Relaxed structures: R-3m Bi2Te2S(0001) on Fd-3m Si(111)

3 cells of Bi2Te2S(0001) on 4 of Si(111), with [1-100] along [10-1]; the film is strained by +4.1% and +4.1% in the plane and −6.0% along its normal. The learned potential PET-MAD placed the film on the substrate, for up to three pairs of terminations. DFT then relaxed up to 6 Å on each side of the interface, with the rest of the substrate held and the rest of the film rigid, and the same atoms of each slab alone.

The interface (18 Bi, 4 H, 9 S, 64 Si and 18 Te atoms), relaxed in r2SCAN+rVV10:
113
Lattice="7.6806 0 0 -3.8403 6.6516 0 0 0 67.2" pbc="T T F"
H 0.012 0.006 7.251
H 3.852 0.006 7.251
H -1.909 3.332 7.251
H 1.932 3.332 7.251
Si 0.009 0.004 8.745
Si 3.849 0.004 8.745
Si -1.912 3.33 8.745
Si 1.929 3.33 8.745
Si 1.928 1.111 9.501
Si 5.768 1.111 9.501
Si 0.008 4.437 9.501
Si 3.848 4.437 9.501
Si 1.929 1.112 11.85
Si 5.77 1.112 11.85
Si 0.009 4.438 11.85
Si 3.85 4.438 11.85
Si 0.01 2.22 12.63
Si 3.85 2.22 12.63
Si -1.911 5.546 12.63
Si 1.93 5.546 12.63
Si 0 2.217 14.976
Si 3.84 2.217 14.976
Si -1.92 5.543 14.976
Si 1.92 5.543 14.976
Si 0 0 15.76
Si 3.84 0 15.76
Si -1.92 3.326 15.76
Si 1.92 3.326 15.76
Si 0 0 18.112
Si 3.84 0 18.112
Si -1.92 3.326 18.112
Si 1.92 3.326 18.112
Si 1.92 1.109 18.896
Si 5.76 1.109 18.896
Si 0 4.434 18.896
Si 3.84 4.434 18.896
Si 1.92 1.109 21.247
Si 5.76 1.109 21.247
Si 0 4.434 21.247
Si 3.84 4.434 21.247
Si 0 2.217 22.031
Si 3.84 2.217 22.031
Si -1.92 5.543 22.031
Si 1.92 5.543 22.031
Si 0 2.217 24.383
Si 3.84 2.217 24.383
Si -1.92 5.543 24.383
Si 1.92 5.543 24.383
Si 0 0 25.167
Si 3.84 0 25.167
Si -1.92 3.326 25.167
Si 1.92 3.326 25.167
Si 3.836 0.001 27.519
Si 1.905 3.348 27.521
Si 5.744 3.306 27.52
Si -3.82 6.649 27.521
Si 1.932 1.136 28.299
Si 5.77 1.081 28.298
Si -0.037 4.438 28.298
Si 3.835 4.434 28.306
Si 5.785 1.072 30.653
Si 1.928 1.154 30.656
Si -0.055 4.426 30.654
Si 3.833 4.434 30.665
Si -0.009 2.218 31.44
Si 3.897 2.215 31.417
Si 1.88 5.489 31.417
Si -1.959 5.598 31.421
Te 4.6 2.229 33.912
Te 1.54 4.861 33.914
Te -2.33 6.206 33.915
Bi -0.015 2.222 34.139
Bi 3.831 4.434 36.087
Bi -0.005 6.646 36.066
S 2.652 2.213 37.348
S -1.333 4.517 37.347
S 2.507 6.573 37.345
Bi 5.115 2.213 39.104
Bi 1.274 4.431 39.104
Bi -2.566 6.648 39.104
Te -0.005 2.215 40.787
Te 3.835 4.432 40.787
Te -0.005 6.65 40.787
Te 2.553 2.215 43.724
Te -1.287 4.432 43.724
Te 2.553 6.649 43.724
Bi 5.114 2.212 45.406
Bi 1.274 4.429 45.406
Bi -2.566 6.646 45.406
S 3.834 0 47.047
S -0.007 2.217 47.047
S 3.834 4.434 47.047
Bi 2.554 2.213 48.689
Bi -1.286 4.431 48.689
Bi 2.555 6.648 48.689
Te 5.115 2.215 50.372
Te 1.275 4.432 50.372
Te -2.566 6.65 50.372
Te -0.007 2.215 53.309
Te 3.833 4.432 53.309
Te -0.007 6.649 53.309
Bi 2.554 2.212 54.99
Bi -1.286 4.429 54.99
Bi 2.554 6.646 54.99
S 1.278 0.002 56.632
S 5.118 2.219 56.632
S 1.278 4.436 56.632
Bi 3.837 -0.001 58.301
Bi -0.004 2.217 58.301
Bi 3.837 4.434 58.301
Te 6.397 0 59.982
Te 2.557 2.217 59.982
Te -1.283 4.434 59.982

The strained slab of R-3m Bi2Te2S(0001) alone (18 Bi, 9 S and 18 Te atoms), relaxed in r2SCAN+rVV10:
45
Lattice="7.6806 0 0 -3.8403 6.6516 0 0 0 40.32" pbc="T T F"
Te 5.12 2.213 7.217
Te 1.283 4.43 7.218
Te -2.56 6.647 7.218
Bi 0 2.214 8.906
Bi 3.842 4.431 8.907
Bi 0.001 6.648 8.905
S 2.561 2.212 10.561
S -1.277 4.431 10.561
S 2.562 6.649 10.561
Bi 5.122 2.211 12.216
Bi 1.281 4.428 12.216
Bi -2.559 6.645 12.216
Te 0.001 2.212 13.898
Te 3.842 4.43 13.898
Te 0.001 6.647 13.898
Te 2.56 2.212 16.835
Te -1.28 4.429 16.835
Te 2.56 6.647 16.835
Bi 5.121 2.209 18.517
Bi 1.281 4.427 18.517
Bi -2.56 6.644 18.517
S 0 2.214 20.159
S 3.84 4.432 20.159
S 0 6.649 20.159
Bi 2.561 2.211 21.8
Bi -1.279 4.428 21.8
Bi 2.561 6.645 21.8
Te 5.122 2.212 23.483
Te 1.281 4.43 23.483
Te -2.559 6.647 23.483
Te 0 2.212 26.42
Te 3.84 4.429 26.42
Te 0 6.647 26.42
Bi 2.561 2.209 28.102
Bi -1.279 4.427 28.102
Bi 2.561 6.644 28.102
S 5.125 2.217 29.743
S 1.285 4.434 29.743
S -2.556 6.651 29.743
Bi 0.003 2.214 31.412
Bi 3.844 4.431 31.412
Bi 0.003 6.648 31.412
Te 2.564 2.214 33.094
Te -1.276 4.431 33.094
Te 2.564 6.649 33.094
